Relaxed structures from a DFT study of SiCl4 adsorbed on Si/Ti-terminated Ti5Si3(0001)

They can include metastable forms and reference structures, such as a clean host or a free molecule. Learned potentials proposed many of the starting structures, and made any amorphous part.

A slab (Cl4Si37Ti54, net moment 2.9 μB), relaxed in rev-vdW-DF2 with the first 48 atoms held:
95
Lattice="12.894 0 0 -6.447 11.1665 0 0 0 25" pbc="T T F"
Si 6.447 0.807 6
Si 2.525 1.458 6
Si 10.369 1.458 6
Ti 0 1.858 6
Ti 4.838 2.793 6
Ti 8.056 2.793 6
Si 0 4.529 6
Si 3.922 5.18 6
Si 8.972 5.18 6
Ti 6.447 5.58 6
Ti -1.609 6.515 6
Ti 1.609 6.515 6
Si 6.447 8.251 6
Si -2.525 8.902 6
Si 2.525 8.902 6
Ti 0 9.303 6
Ti -4.838 10.237 6
Ti 4.838 10.237 6
Ti 4.298 0 7.276
Ti 8.596 0 7.276
Ti -2.149 3.722 7.276
Ti 2.149 3.722 7.276
Ti -4.298 7.444 7.276
Ti 4.298 7.444 7.276
Ti 1.609 0.929 8.552
Ti 11.285 0.929 8.552
Ti 6.447 1.864 8.552
Si 3.922 2.264 8.552
Si 8.972 2.264 8.552
Si 0 2.915 8.552
Ti 4.838 4.651 8.552
Ti 8.056 4.651 8.552
Ti 0 5.586 8.552
Si -2.525 5.987 8.552
Si 2.525 5.987 8.552
Si 6.447 6.637 8.552
Ti -1.609 8.373 8.552
Ti 1.609 8.373 8.552
Ti 6.447 9.308 8.552
Si -3.922 9.709 8.552
Si 3.922 9.709 8.552
Si 0 10.36 8.552
Ti 4.298 0 9.829
Ti 8.596 0 9.829
Ti -2.149 3.722 9.829
Ti 2.149 3.722 9.829
Ti -4.298 7.444 9.829
Ti 4.298 7.444 9.829
Ti 0.002 1.819 11.026
Ti 4.885 2.811 11.041
Ti 6.455 5.53 11.041
Ti 4.873 10.255 11.026
Si 6.449 0.775 11.079
Si 10.345 1.472 11.146
Ti 8.028 2.809 11.075
Si -0.002 4.471 11.127
Si 3.912 5.185 11.054
Si 9 5.194 11.079
Ti -1.576 6.527 11.083
Ti 1.587 6.528 11.105
Si -2.555 8.919 11.109
Si 2.574 8.933 11.127
Ti 0.007 9.268 11.083
Ti -4.861 10.251 11.086
Si 2.561 1.479 11.172
Si 6.446 8.209 11.172
Ti 8.564 0.03 12.533
Ti 10.703 3.735 12.533
Ti 2.2 3.786 12.512
Ti -4.274 7.412 12.534
Ti 4.268 7.368 12.512
Ti -2.109 11.162 12.534
Ti 4.847 4.646 13.442
Ti 6.448 1.841 13.468
Si 0.002 2.924 13.489
Ti 8.076 4.662 13.468
Ti 0.004 5.568 13.495
Ti -1.589 8.362 13.475
Ti 1.626 8.379 13.495
Si 3.916 9.703 13.489
Ti 11.286 0.928 13.638
Si 3.972 2.287 13.584
Si 6.453 6.583 13.584
Si -3.891 9.691 13.627
Ti 1.616 0.917 13.66
Si 8.935 2.286 13.674
Si -2.481 6.003 13.705
Ti 6.461 9.309 13.661
Si 0.008 10.313 13.705
Si 2.483 6.011 13.761
Si -6.137 10.988 15.805
Cl 1.787 1.717 15.914
Cl 5.854 8.761 15.914
Cl 11.327 0.905 16.203
Cl -5.421 10.575 17.729

A slab (Cl4Si37Ti54, net moment 1.3 μB), relaxed in rev-vdW-DF2 with the first 48 atoms held:
95
Lattice="12.894 0 0 -6.447 11.1665 0 0 0 25" pbc="T T F"
Si 6.447 0.807 6
Si 2.525 1.458 6
Si 10.369 1.458 6
Ti 0 1.858 6
Ti 4.838 2.793 6
Ti 8.056 2.793 6
Si 0 4.529 6
Si 3.922 5.18 6
Si 8.972 5.18 6
Ti 6.447 5.58 6
Ti -1.609 6.515 6
Ti 1.609 6.515 6
Si 6.447 8.251 6
Si -2.525 8.902 6
Si 2.525 8.902 6
Ti 0 9.303 6
Ti -4.838 10.237 6
Ti 4.838 10.237 6
Ti 4.298 0 7.276
Ti 8.596 0 7.276
Ti -2.149 3.722 7.276
Ti 2.149 3.722 7.276
Ti -4.298 7.444 7.276
Ti 4.298 7.444 7.276
Ti 1.609 0.929 8.552
Ti 11.285 0.929 8.552
Ti 6.447 1.864 8.552
Si 3.922 2.264 8.552
Si 8.972 2.264 8.552
Si 0 2.915 8.552
Ti 4.838 4.651 8.552
Ti 8.056 4.651 8.552
Ti 0 5.586 8.552
Si -2.525 5.987 8.552
Si 2.525 5.987 8.552
Si 6.447 6.637 8.552
Ti -1.609 8.373 8.552
Ti 1.609 8.373 8.552
Ti 6.447 9.308 8.552
Si -3.922 9.709 8.552
Si 3.922 9.709 8.552
Si 0 10.36 8.552
Ti 4.298 0 9.829
Ti 8.596 0 9.829
Ti -2.149 3.722 9.829
Ti 2.149 3.722 9.829
Ti -4.298 7.444 9.829
Ti 4.298 7.444 9.829
Ti 0 1.798 11.021
Ti 0 9.265 11.02
Si 6.447 0.75 11.126
Si 2.541 1.467 11.065
Si 10.352 1.468 11.065
Ti 4.864 2.803 11.093
Ti 8.03 2.803 11.091
Si 3.883 5.2 11.114
Si 9.01 5.199 11.114
Ti 6.447 5.539 11.086
Ti -1.582 6.531 11.068
Ti 1.582 6.531 11.067
Si 6.447 8.212 11.083
Si -2.557 8.92 11.149
Si 2.555 8.919 11.149
Ti -4.878 10.251 11.05
Ti 4.876 10.251 11.052
Si 0 4.495 11.185
Ti 4.254 0.039 12.518
Ti 8.64 0.037 12.518
Ti 2.166 3.672 12.526
Ti 10.728 3.674 12.527
Ti 4.323 7.444 12.535
Ti 8.571 7.442 12.536
Ti 1.601 0.925 13.44
Ti 11.294 0.925 13.439
Ti 6.448 1.861 13.485
Ti 8.067 4.65 13.489
Ti 4.825 4.651 13.489
Ti 6.447 9.274 13.467
Si 0 10.372 13.482
Si 0 2.835 13.609
Si -2.519 5.988 13.603
Si 2.519 5.988 13.599
Ti -1.625 8.388 13.63
Ti 1.625 8.388 13.631
Si -3.97 9.728 13.612
Si 3.97 9.729 13.615
Si 3.959 2.284 13.727
Si 8.936 2.284 13.725
Si 6.447 6.586 13.698
Ti 0 5.525 13.784
Si -0.004 7.603 15.749
Cl 0.006 4.424 15.816
Cl -1.745 8.945 16.066
Cl 1.745 8.932 16.07
Cl -0.015 6.882 17.703
